Relaxed structures from a DFT study of interstitial H in amorphous InGaZnO4 (cooled at 3 K/ps)

They can include metastable forms and reference structures, such as a clean host or a free molecule. Learned potentials proposed many of the starting structures, and made any amorphous part.

A periodic cell (Ga24HIn24O96Zn24, charge +1), relaxed in HSE06:
169
Lattice="12.899 0 0 0 12.899 0 0 0 12.899" pbc="T T T"
O 5.407 6.646 0.24
O 11.793 12.293 0.156
O 1.711 2.921 0.35
O 5.179 3.873 0.359
O 7.766 4.767 0.383
O 6.999 1.47 0.498
O 2.265 7.777 0.54
O 8.056 8.193 0.483
O 11 8.607 0.543
O 0.181 5.256 0.844
O 8.752 10.953 0.782
Ga 5.246 1.01 0.871
Ga 9.618 7.396 0.884
Zn 2.061 0.914 0.991
Zn 1.502 9.658 1.148
O 3.347 10.347 1.106
Ga 6.167 5.24 1.173
In 4.369 8.353 1.188
In 8.604 0.149 1.255
Zn 3.499 3.451 1.288
In 12.779 3.269 1.422
In 9.703 4.408 1.355
Zn 10.495 10.252 1.438
O 5.321 12.136 1.43
O 3.77 1.609 1.705
Ga 11.672 0.098 1.814
In 1.766 6.177 1.804
Zn 7.611 9.553 1.912
O 10.223 1.202 2.106
O 0.217 1.28 2.093
O 9.577 6.391 2.44
Ga 3.792 11.609 2.375
O 2.969 4.715 2.546
O 5.815 9.133 2.555
O 11.327 11.43 2.746
O 2.22 12.487 2.699
O 11.338 3.983 2.77
O 8.588 3.654 2.947
O 6.088 5.571 2.936
O 3.372 7.389 2.865
O 9.277 9.413 3.01
O 1.133 9.609 3.015
O 8.099 12.27 3.142
O 0.733 6.775 3.498
Zn 12 5.577 3.64
Ga 1.187 0.777 3.669
O 5.689 1.514 3.698
Zn 10.122 2.427 3.699
In 7.994 5.548 3.771
Ga 1.984 8.228 3.94
Zn 6.353 12.572 3.929
Zn 7.198 2.641 3.979
In 4.147 5.706 3.958
O 4.652 11.387 4.027
O 2.153 2.229 4.1
Zn 10.014 8 4.067
In 9.664 11.225 4.093
Ga 5.11 9.492 4.202
Ga 4.027 2.003 4.363
In 0.113 10.566 4.507
O 12.824 12.71 4.586
O 3.469 9.013 4.848
O 4.192 3.727 4.989
O 11.289 6.841 5.02
O 8.685 1.982 5.114
O 8.5 7.034 5.101
O 11.095 9.883 5.065
O 11.418 2.15 5.222
O 7.298 4.209 5.256
O 0.078 4.562 5.262
Zn 1.985 3.799 5.377
O 6.397 9.312 5.469
Zn 3.382 11.913 5.514
O 0.998 8.548 5.646
O 2.421 5.799 5.66
O 5.201 6.333 5.651
O 3.717 0.866 5.85
O 7.057 12.347 5.767
O 10.013 12.472 5.812
Ga 11.649 0.466 5.864
In 0.395 6.58 5.906
Zn 6.75 7.48 6.005
O 1.591 11.174 6.016
Zn 5.654 4.349 6.085
Ga 8.444 0.533 6.189
Ga 11.778 3.616 6.217
Zn 9.886 6.436 6.381
Zn 8.518 3.468 6.537
O 10.203 4.529 6.655
In 2.641 9.343 6.758
Zn 11.078 9.339 6.851
In 6.314 10.817 6.877
O 4.213 10.874 6.963
O 1.983 2.99 7.22
In 3.719 6.007 7.233
Ga 3.09 1.562 7.446
O 12.474 0.442 7.493
O 7.895 1.46 7.712
O 7.304 7.085 7.811
O 10.269 7.844 7.808
O 5.265 4.694 7.912
O 3.567 7.894 7.911
In 0.832 11.78 7.945
O 12.198 3.371 8.012
O 0.092 6.254 7.982
O 11.949 10.521 8.021
O 7.783 10.236 8.213
O 4.569 2.095 8.416
Zn 6.14 1.024 8.536
O 8.24 4.156 8.461
O 2.643 0.124 8.628
In 1.022 4.419 8.592
Zn 10.458 4.216 8.674
O 2.188 10.322 8.661
In 8.503 8.334 8.845
Ga 3.96 11.289 8.81
O 5.755 12.076 8.758
Zn 11.975 1.608 8.914
O 2.953 5.038 8.989
In 6.73 5.577 9.108
Zn 11.706 7.132 9.155
Ga 8.348 2.506 9.272
Ga 4.265 3.695 9.307
O 10.154 2.26 9.389
O 5.076 9.76 9.384
Ga 4.198 8.186 9.601
Ga 6.71 10.607 9.723
Ga 11.473 10.562 9.766
O 10.765 5.514 10.099
O 0.132 11.518 10.248
O 6.97 1.81 10.272
O 5.325 6.944 10.301
O 11.4 8.798 10.321
O 5.64 4.264 10.527
O 8.004 6.52 10.55
O 3.092 2.758 10.581
O 0.48 4.14 10.636
O 7.816 9.195 10.597
O 10.001 11.257 10.626
In 3.163 0.698 10.749
O 2.686 8.319 10.661
O 3.502 11.447 10.733
O 12.198 1.284 10.802
In 1.813 10.227 10.754
H 10.025 12.134 11.062
O 8.784 3.56 11.192
Ga 9.205 5.361 11.199
O 6.848 11.472 11.365
Zn 7.28 0.399 11.505
In 10.389 2.032 11.524
O 0.131 7.039 11.472
Ga 1.959 3.748 11.62
Zn 4.624 5.542 11.645
Ga 12.873 12.749 11.695
Ga 1.955 7.077 11.761
In 6.712 7.809 11.804
In 12.082 5.199 11.876
Zn 8.594 10.461 11.869
O 4.829 0.516 11.998
In 6.818 3.221 12.02
O 2.73 5.422 11.978
Ga 12.137 8.578 12.009
O 9.171 0.504 12.097
O 1.72 0.139 12.166
O 5.309 9.23 12.431
O 0.576 9.787 12.363
In 4.914 11.225 12.377
O 10.177 5.964 12.683
O 11.15 3.414 12.894

A periodic cell (Ga24HIn24O96Zn24, charge +1), relaxed in r2SCAN:
169
Lattice="12.899 0 0 0 12.899 0 0 0 12.899" pbc="T T T"
O 5.394 6.684 0.224
O 1.756 2.872 0.298
O 5.168 3.903 0.421
O 7.764 4.807 0.396
O 2.211 7.796 0.53
O 11.004 8.536 0.541
O 8.015 8.014 0.647
O 6.974 1.557 0.665
O 8.721 10.92 0.714
O 0.177 5.214 0.802
Ga 9.642 7.301 0.921
Zn 2.079 0.903 1.053
O 3.326 10.364 1.095
Zn 3.456 3.537 1.222
Ga 6.173 5.309 1.181
In 4.358 8.354 1.183
Zn 1.47 9.644 1.151
In 8.51 0.122 1.301
Ga 5.286 1.112 1.279
In 9.707 4.296 1.322
In 12.798 3.233 1.412
Zn 10.385 10.138 1.417
O 5.292 12.168 1.587
Ga 11.587 0.131 1.715
In 1.704 6.193 1.807
Zn 7.591 9.523 1.883
O 3.697 1.74 1.972
O 0.184 1.223 2.06
O 10.144 1.215 2.099
O 9.694 6.334 2.511
Ga 3.743 11.54 2.454
O 2.868 4.696 2.564
O 5.799 9.136 2.573
O 11.285 11.423 2.554
O 2.213 12.507 2.727
O 11.343 3.936 2.769
O 3.357 7.368 2.837
O 8.576 3.623 2.942
O 6.093 5.608 2.949
O 9.262 9.38 3.001
O 1.248 9.643 3.037
O 8.072 12.172 3.172
O 5.726 1.454 3.475
O 0.677 6.814 3.508
Zn 11.898 5.592 3.628
Ga 1.088 0.748 3.69
Zn 10.118 2.41 3.708
In 8.004 5.492 3.799
In 4.141 5.684 3.937
Zn 7.195 2.582 3.957
Ga 2.02 8.205 3.956
Zn 6.333 12.507 3.954
Ga 3.93 2.002 4.068
O 1.996 2.242 4.09
Zn 9.982 7.952 4.052
In 9.717 11.201 4.062
O 4.638 11.325 4.082
Ga 5.142 9.447 4.252
In 0.191 10.508 4.578
O 12.74 12.628 4.567
O 4.204 3.671 4.848
O 3.521 8.895 4.908
O 11.132 9.869 5.016
O 8.685 1.933 5.072
O 11.26 6.857 5.071
O 8.483 7.003 5.117
O 11.432 2.107 5.204
O 0.034 4.571 5.233
Zn 1.938 3.796 5.32
O 7.266 4.126 5.268
O 6.448 9.306 5.514
Zn 3.44 11.971 5.545
O 2.421 5.781 5.631
O 5.218 6.302 5.644
O 3.744 0.935 5.696
O 1.004 8.577 5.655
O 6.968 12.42 5.822
O 9.98 12.418 5.838
Ga 11.612 0.421 5.874
In 0.384 6.581 5.884
Zn 6.756 7.452 6.035
O 1.667 11.207 6.017
Zn 5.592 4.258 6.062
Ga 8.433 0.527 6.195
Ga 11.734 3.609 6.18
Zn 9.845 6.416 6.43
Zn 8.455 3.401 6.602
O 10.142 4.492 6.619
Zn 11.157 9.22 6.777
In 2.675 9.366 6.786
In 6.364 10.812 6.937
O 4.253 10.895 6.968
O 1.981 2.989 7.163
In 3.737 6.022 7.215
Ga 3.149 1.595 7.34
O 12.45 0.411 7.492
O 7.958 1.547 7.711
O 7.361 7.17 7.846
O 10.296 7.833 7.828
O 5.324 4.725 7.895
O 3.574 7.898 7.94
O 12.133 10.397 7.904
In 0.91 11.827 7.942
O 12.161 3.383 7.981
O 0.115 6.258 7.973
O 4.627 2.156 8.294
O 7.887 10.356 8.302
Zn 6.187 1.067 8.476
O 8.288 4.177 8.536
In 1.037 4.401 8.539
O 2.719 0.16 8.579
Zn 10.437 4.19 8.674
O 2.253 10.358 8.705
Ga 3.996 11.358 8.81
O 5.79 12.128 8.776
Zn 11.967 1.628 8.874
O 2.98 5.033 8.966
In 8.574 8.38 8.963
In 6.77 5.634 9.118
Zn 11.728 7.102 9.162
Ga 4.322 3.712 9.273
H 9.349 11.278 9.286
Ga 8.372 2.539 9.426
O 5.115 9.79 9.355
O 10.166 2.179 9.504
Ga 4.224 8.227 9.617
Ga 11.555 10.511 9.615
Ga 6.709 10.638 9.803
O 9.957 11.36 10.049
O 10.761 5.495 10.091
O 0.14 11.52 10.217
O 6.868 1.86 10.26
O 5.389 7.018 10.314
O 11.396 8.808 10.311
O 5.643 4.327 10.536
O 3.158 2.763 10.555
O 0.531 4.167 10.591
O 8.072 6.597 10.567
O 12.41 1.402 10.707
O 2.72 8.354 10.706
O 7.905 9.345 10.693
In 3.235 0.728 10.832
In 1.858 10.277 10.807
O 3.576 11.51 10.761
O 8.74 3.53 11.221
Ga 9.191 5.326 11.201
O 0.118 7.024 11.442
O 6.772 11.57 11.403
Zn 6.931 0.54 11.629
In 10.487 1.689 11.611
Ga 1.995 3.751 11.577
Zn 4.637 5.632 11.607
Ga 0.057 12.824 11.601
Ga 1.942 7.071 11.745
Zn 8.772 11.128 11.706
In 12.07 5.127 11.835
In 6.795 7.916 11.845
O 2.753 5.43 11.978
Ga 12.135 8.567 12
O 8.92 0.403 12.088
In 6.783 3.265 12.068
O 1.768 0.057 12.232
O 4.806 0.627 12.257
O 0.522 9.849 12.382
O 5.333 9.286 12.469
In 4.91 11.29 12.509
O 10.19 5.88 12.7
O 11.589 12.775 12.801
O 11.158 3.291 12.862

A periodic cell (Ga24HIn24O96Zn24, charge +1), relaxed in HSE06:
169
Lattice="12.899 0 0 0 12.899 0 0 0 12.899" pbc="T T T"
O 5.411 6.687 0.237
O 1.746 2.893 0.306
O 5.171 3.919 0.388
O 7.768 4.785 0.415
O 2.234 7.777 0.542
O 10.997 8.545 0.534
O 6.957 1.542 0.625
O 8.024 8.038 0.616
O 8.73 10.936 0.717
O 0.187 5.213 0.806
Ga 9.636 7.309 0.902
Zn 2.077 0.925 1.035
Ga 5.246 1.081 1.129
O 3.342 10.346 1.113
Zn 3.47 3.527 1.235
Ga 6.176 5.3 1.182
In 4.374 8.35 1.199
Zn 1.494 9.637 1.158
In 8.513 0.129 1.296
In 9.705 4.314 1.334
In 12.782 3.239 1.392
Zn 10.388 10.147 1.428
O 5.283 12.165 1.528
Ga 11.587 0.149 1.719
In 1.715 6.188 1.812
O 3.732 1.722 1.913
Zn 7.601 9.521 1.883
O 0.18 1.247 2.067
O 10.137 1.22 2.097
Ga 3.759 11.559 2.434
O 2.907 4.722 2.55
O 9.654 6.352 2.495
O 5.807 9.134 2.581
O 11.274 11.448 2.558
O 2.221 12.512 2.696
O 11.345 3.953 2.752
O 6.091 5.59 2.949
O 3.365 7.378 2.855
O 8.585 3.638 2.954
O 9.268 9.397 3.015
O 1.213 9.629 3.043
O 8.081 12.191 3.166
O 0.699 6.802 3.508
O 5.711 1.47 3.577
Zn 11.938 5.579 3.641
Ga 1.115 0.753 3.668
Zn 10.115 2.413 3.71
In 7.991 5.492 3.797
In 4.142 5.691 3.943
Zn 7.195 2.599 3.98
Zn 9.965 7.926 4.026
Ga 2.018 8.211 3.957
Zn 6.348 12.538 3.968
Ga 3.962 2 4.138
O 2.045 2.229 4.084
In 9.723 11.218 4.055
O 4.646 11.344 4.063
Ga 5.139 9.466 4.247
In 0.198 10.515 4.584
O 12.779 12.64 4.568
O 4.188 3.69 4.882
O 3.511 8.937 4.896
O 11.147 9.912 5.026
O 8.687 1.949 5.094
O 11.273 6.862 5.059
O 8.481 6.991 5.112
O 11.432 2.117 5.212
O 0.041 4.57 5.246
Zn 1.955 3.786 5.34
O 7.27 4.147 5.28
O 6.428 9.311 5.521
Zn 3.446 11.955 5.548
O 5.202 6.314 5.645
O 3.721 0.921 5.74
O 2.417 5.783 5.652
O 1.019 8.561 5.661
O 7.003 12.403 5.829
O 9.993 12.441 5.816
Ga 11.632 0.427 5.859
In 0.394 6.577 5.892
Zn 6.752 7.457 6.035
O 1.664 11.193 6.025
Zn 5.596 4.288 6.067
Ga 8.446 0.535 6.204
Ga 11.741 3.611 6.192
Zn 9.865 6.422 6.414
Zn 8.467 3.417 6.602
O 10.159 4.5 6.638
Zn 11.14 9.251 6.781
In 2.68 9.358 6.783
In 6.359 10.818 6.931
O 4.254 10.884 6.976
O 1.965 2.977 7.183
In 3.729 6.022 7.222
Ga 3.135 1.591 7.372
O 12.452 0.395 7.486
O 7.957 1.534 7.721
O 10.274 7.853 7.827
O 5.309 4.736 7.903
O 7.331 7.162 7.854
O 3.566 7.894 7.943
O 12.127 10.402 7.921
In 0.902 11.812 7.934
O 12.165 3.376 7.988
O 0.102 6.247 7.968
O 4.616 2.152 8.314
O 7.865 10.343 8.294
Zn 6.181 1.063 8.49
O 8.28 4.178 8.532
O 2.706 0.153 8.6
In 1.027 4.401 8.551
Zn 10.443 4.184 8.687
O 2.242 10.355 8.695
Ga 3.988 11.34 8.816
O 5.776 12.117 8.776
Zn 11.952 1.616 8.864
In 8.541 8.373 8.941
O 2.966 5.019 8.952
In 6.76 5.625 9.123
Zn 11.714 7.107 9.153
Ga 4.311 3.713 9.28
H 9.34 11.24 9.291
Ga 8.367 2.544 9.416
O 5.096 9.783 9.372
O 10.158 2.19 9.508
Ga 4.215 8.214 9.621
Ga 11.558 10.504 9.629
Ga 6.697 10.624 9.791
O 10.766 5.499 10.1
O 9.944 11.322 10.052
O 0.137 11.508 10.232
O 6.88 1.864 10.264
O 5.38 7.013 10.323
O 11.431 8.804 10.319
O 5.642 4.321 10.529
O 3.145 2.755 10.559
O 0.526 4.171 10.601
O 8.058 6.581 10.568
O 12.38 1.382 10.698
O 2.705 8.343 10.698
O 7.885 9.322 10.668
In 3.211 0.718 10.801
In 1.846 10.256 10.79
O 3.547 11.49 10.764
O 8.732 3.544 11.212
Ga 9.196 5.33 11.196
O 6.778 11.555 11.388
O 0.126 7.019 11.477
Zn 6.975 0.523 11.599
In 10.488 1.702 11.608
Ga 1.994 3.753 11.579
Zn 4.647 5.618 11.629
Ga 0.053 12.824 11.6
Zn 8.759 11.097 11.71
In 12.074 5.136 11.845
Ga 1.948 7.068 11.757
In 6.786 7.911 11.838
O 2.755 5.428 11.96
Ga 12.148 8.564 12.012
O 8.943 0.414 12.098
In 6.793 3.273 12.057
O 1.762 0.092 12.21
O 4.802 0.596 12.18
O 0.546 9.831 12.383
O 5.332 9.274 12.476
In 4.904 11.264 12.473
O 10.186 5.88 12.699
O 11.608 12.783 12.815
O 11.146 3.301 12.86

A periodic cell (Ga24HIn24O96Zn24, charge +1), relaxed in r2SCAN:
169
Lattice="12.899 0 0 0 12.899 0 0 0 12.899" pbc="T T T"
O 11.202 3.388 0.002
O 5.371 6.596 0.236
O 1.735 2.888 0.33
O 7.754 4.766 0.393
O 5.202 3.76 0.453
O 2.231 7.808 0.549
O 10.968 8.569 0.526
O 7.015 1.451 0.572
O 8.023 8.116 0.564
O 8.675 10.933 0.756
O 0.169 5.263 0.854
Ga 9.607 7.331 0.899
Zn 2.058 0.903 1.063
Ga 5.262 1.088 1.108
O 3.337 10.355 1.109
Zn 3.459 3.494 1.25
Ga 6.148 5.209 1.192
In 4.357 8.325 1.193
Zn 1.476 9.66 1.164
In 8.502 0.092 1.315
In 9.697 4.335 1.345
Zn 10.384 10.157 1.429
In 12.816 3.277 1.46
O 5.294 12.164 1.529
Ga 11.572 0.211 1.724
In 1.736 6.198 1.818
O 3.724 1.679 1.925
Zn 7.578 9.532 1.92
O 0.178 1.269 2.114
O 10.092 1.254 2.088
Ga 3.756 11.571 2.434
O 9.622 6.353 2.476
O 11.238 11.487 2.519
O 2.894 4.691 2.562
O 5.794 9.124 2.573
O 2.197 12.491 2.724
O 11.325 3.957 2.789
O 6.074 5.575 2.95
O 3.368 7.368 2.863
O 8.56 3.637 2.958
O 9.273 9.386 3.005
O 1.21 9.634 3.044
O 8.061 12.173 3.2
O 0.706 6.808 3.524
O 5.722 1.471 3.559
Zn 11.942 5.588 3.631
Ga 1.103 0.743 3.704
Zn 10.091 2.427 3.719
In 7.987 5.514 3.801
Zn 7.188 2.601 3.994
In 4.134 5.678 3.96
Ga 2.011 8.213 3.962
Zn 6.328 12.537 3.983
Ga 3.96 1.983 4.129
O 2.038 2.225 4.104
Zn 9.998 7.964 4.056
In 9.716 11.213 4.071
O 4.631 11.348 4.076
Ga 5.119 9.462 4.239
In 0.19 10.5 4.609
O 12.736 12.619 4.552
O 4.19 3.671 4.887
O 3.497 8.933 4.906
O 11.266 6.838 5.034
O 11.118 9.881 5.045
O 8.68 1.947 5.111
O 8.486 7.029 5.106
O 11.431 2.119 5.188
O 0.063 4.568 5.228
O 7.279 4.156 5.29
Zn 1.963 3.783 5.356
O 6.425 9.299 5.494
Zn 3.401 11.955 5.553
O 3.736 0.913 5.749
O 2.424 5.783 5.659
O 5.216 6.296 5.66
O 0.994 8.581 5.667
O 6.976 12.418 5.843
O 9.994 12.433 5.834
Ga 11.626 0.433 5.86
In 0.381 6.586 5.895
Zn 6.749 7.454 6.023
Zn 5.599 4.258 6.068
O 1.627 11.205 6.064
Ga 8.444 0.519 6.217
Ga 11.744 3.62 6.163
Zn 9.857 6.431 6.406
Zn 8.475 3.416 6.607
O 10.157 4.508 6.614
In 2.658 9.361 6.802
Zn 11.07 9.368 6.86
In 6.328 10.803 6.917
O 4.228 10.897 6.983
O 2.013 3.002 7.209
In 3.741 6.011 7.239
O 12.523 0.467 7.442
Ga 3.131 1.566 7.388
O 7.968 1.512 7.74
O 7.365 7.072 7.811
O 10.288 7.848 7.792
O 5.301 4.668 7.905
O 3.572 7.894 7.94
O 12.188 3.421 7.962
O 0.113 6.286 7.982
O 11.927 10.553 8.04
In 0.832 11.794 8.009
O 7.808 10.251 8.253
O 4.604 2.096 8.378
Zn 6.196 1.05 8.492
O 8.307 4.138 8.544
O 2.692 0.135 8.62
In 1.04 4.436 8.565
Zn 10.466 4.222 8.662
O 2.214 10.334 8.711
Zn 12.039 1.656 8.83
Ga 3.975 11.336 8.832
O 5.78 12.115 8.804
In 8.543 8.342 8.885
O 2.984 5.047 9.008
In 6.761 5.569 9.109
Zn 11.73 7.164 9.151
Ga 4.293 3.685 9.297
Ga 8.429 2.488 9.408
O 5.089 9.783 9.379
O 10.236 2.2 9.469
Ga 4.203 8.219 9.626
Ga 6.719 10.621 9.766
Ga 11.367 10.633 9.788
O 10.772 5.518 10.088
O 0.142 11.55 10.242
O 6.936 1.83 10.279
O 5.341 6.962 10.291
O 11.399 8.811 10.294
O 3.123 2.763 10.582
O 0.513 4.221 10.617
O 5.638 4.279 10.552
O 8.021 6.507 10.574
O 7.813 9.193 10.635
O 12.53 1.475 10.652
O 2.7 8.349 10.71
O 10.021 11.367 10.696
In 3.215 0.715 10.8
In 1.813 10.265 10.811
O 3.544 11.479 10.774
O 8.822 3.493 11.239
Ga 9.213 5.306 11.184
O 6.814 11.464 11.425
Zn 6.966 0.425 11.549
O 0.127 7.066 11.483
H 9.504 12.638 11.534
In 10.638 1.884 11.574
Ga 1.961 3.748 11.6
Zn 4.603 5.588 11.584
Ga 0.077 12.875 11.582
Ga 1.948 7.077 11.77
In 6.729 7.795 11.835
Zn 8.694 10.51 11.791
In 12.078 5.206 11.872
O 9.053 0.517 12.002
In 6.827 3.22 12.04
O 2.736 5.422 12.019
Ga 12.112 8.609 11.99
O 1.782 0.075 12.244
O 4.84 0.595 12.157
O 0.505 9.87 12.413
O 5.303 9.212 12.453
In 4.902 11.226 12.475
O 10.166 5.91 12.692
O 11.636 0.129 12.802

A periodic cell (Ga24HIn24O96Zn24, charge +1), relaxed in HSE06:
169
Lattice="12.899 0 0 0 12.899 0 0 0 12.899" pbc="T T T"
O 1.704 2.917 0.345
O 5.403 6.61 0.264
O 5.204 3.807 0.403
O 7.766 4.746 0.412
O 7.011 1.433 0.513
O 8.038 8.148 0.532
O 10.964 8.582 0.521
O 2.258 7.785 0.571
O 8.677 10.953 0.75
Ga 5.241 1.024 0.905
O 0.174 5.271 0.872
Ga 9.605 7.344 0.882
Zn 2.043 0.916 1.008
O 3.354 10.336 1.121
Ga 6.161 5.205 1.199
In 4.37 8.324 1.21
Zn 1.502 9.656 1.172
In 8.503 0.1 1.303
Zn 3.489 3.454 1.287
In 12.79 3.284 1.435
In 9.693 4.354 1.355
Zn 10.38 10.174 1.429
O 5.305 12.139 1.439
Ga 11.575 0.236 1.725
O 3.753 1.61 1.717
In 1.762 6.177 1.827
Zn 7.583 9.542 1.912
O 0.176 1.299 2.129
O 10.081 1.262 2.076
Ga 3.78 11.606 2.391
O 9.588 6.378 2.464
O 11.222 11.519 2.515
O 2.948 4.697 2.564
O 5.801 9.128 2.578
O 2.202 12.486 2.678
O 11.32 3.974 2.772
O 3.38 7.37 2.888
O 8.56 3.656 2.966
O 6.075 5.544 2.961
O 9.274 9.412 3.013
O 1.166 9.613 3.047
O 8.062 12.206 3.189
O 0.735 6.785 3.525
Zn 11.976 5.583 3.629
Ga 1.15 0.744 3.67
O 5.67 1.504 3.696
Zn 10.08 2.432 3.716
In 7.982 5.523 3.799
Zn 7.176 2.633 4.01
In 4.139 5.683 3.979
Zn 9.98 7.95 4.028
Ga 2.007 8.217 3.96
O 4.634 11.383 4.047
Zn 6.336 12.57 3.993
O 2.129 2.184 4.134
In 9.719 11.237 4.056
Ga 5.109 9.491 4.228
Ga 4.007 1.988 4.376
O 12.782 12.637 4.543
In 0.198 10.51 4.61
O 3.477 8.994 4.887
O 4.173 3.712 5.004
O 11.277 6.846 5.016
O 11.133 9.929 5.047
O 8.669 1.961 5.116
O 8.481 7.029 5.101
O 11.419 2.132 5.197
O 0.067 4.563 5.237
O 7.289 4.185 5.3
Zn 1.964 3.782 5.393
O 6.397 9.314 5.495
Zn 3.4 11.923 5.559
O 2.413 5.789 5.687
O 5.195 6.323 5.673
O 1.005 8.563 5.671
Ga 11.649 0.441 5.833
O 7.004 12.403 5.842
O 10.005 12.461 5.802
O 3.737 0.871 5.882
In 0.385 6.582 5.897
Zn 6.743 7.474 6.027
Zn 5.635 4.332 6.106
O 1.618 11.188 6.073
Ga 8.452 0.529 6.214
Ga 11.744 3.626 6.173
Zn 9.875 6.441 6.386
Zn 8.489 3.429 6.601
O 10.168 4.522 6.626
In 2.656 9.344 6.801
Zn 11.054 9.396 6.852
In 6.318 10.817 6.908
O 4.223 10.872 6.995
O 1.976 2.982 7.241
In 3.721 6.005 7.257
O 12.517 0.444 7.43
Ga 3.093 1.562 7.474
O 7.955 1.504 7.736
O 7.336 7.068 7.823
O 10.269 7.867 7.787
O 5.282 4.694 7.937
O 3.561 7.886 7.949
O 12.183 3.422 7.966
O 0.096 6.274 7.975
In 0.812 11.77 8.005
O 11.912 10.554 8.053
O 7.787 10.24 8.233
O 4.582 2.095 8.431
Zn 6.18 1.044 8.507
O 8.295 4.145 8.538
In 1.019 4.437 8.587
O 2.662 0.122 8.663
Zn 10.463 4.223 8.673
O 2.196 10.324 8.699
Zn 12.012 1.644 8.803
Ga 3.966 11.3 8.842
O 5.764 12.096 8.795
In 8.519 8.343 8.851
O 2.961 5.027 9.002
In 6.751 5.57 9.13
Zn 11.716 7.166 9.145
Ga 4.282 3.693 9.327
Ga 8.42 2.495 9.383
O 5.077 9.763 9.395
O 10.22 2.215 9.457
Ga 4.192 8.197 9.638
Ga 6.712 10.595 9.747
Ga 11.371 10.619 9.801
O 10.775 5.522 10.1
O 0.136 11.537 10.244
O 6.955 1.833 10.273
O 5.329 6.951 10.314
O 11.439 8.805 10.302
O 12.486 1.461 10.628
O 3.115 2.759 10.608
O 0.509 4.225 10.636
O 5.644 4.272 10.556
O 8.003 6.479 10.595
O 7.812 9.165 10.605
O 2.682 8.339 10.705
O 10.032 11.344 10.715
In 3.202 0.702 10.763
In 1.794 10.246 10.794
O 3.515 11.441 10.772
O 8.824 3.499 11.236
Ga 9.22 5.305 11.19
O 6.83 11.432 11.396
Zn 7.031 0.392 11.49
O 0.136 7.061 11.522
H 9.543 12.623 11.538
In 10.63 1.903 11.558
Ga 1.961 3.755 11.616
Zn 4.626 5.559 11.642
Ga 0.063 12.88 11.561
Ga 1.957 7.076 11.79
In 6.727 7.79 11.828
Zn 8.685 10.488 11.784
In 12.084 5.218 11.888
O 4.884 0.528 12.004
O 9.088 0.505 11.987
In 6.843 3.226 12.031
O 2.741 5.425 12.013
Ga 12.127 8.605 12.004
O 1.771 0.097 12.191
O 0.528 9.853 12.414
In 4.905 11.182 12.415
O 5.301 9.188 12.452
O 10.167 5.915 12.697
O 11.661 0.158 12.811
O 11.186 3.401 12.891
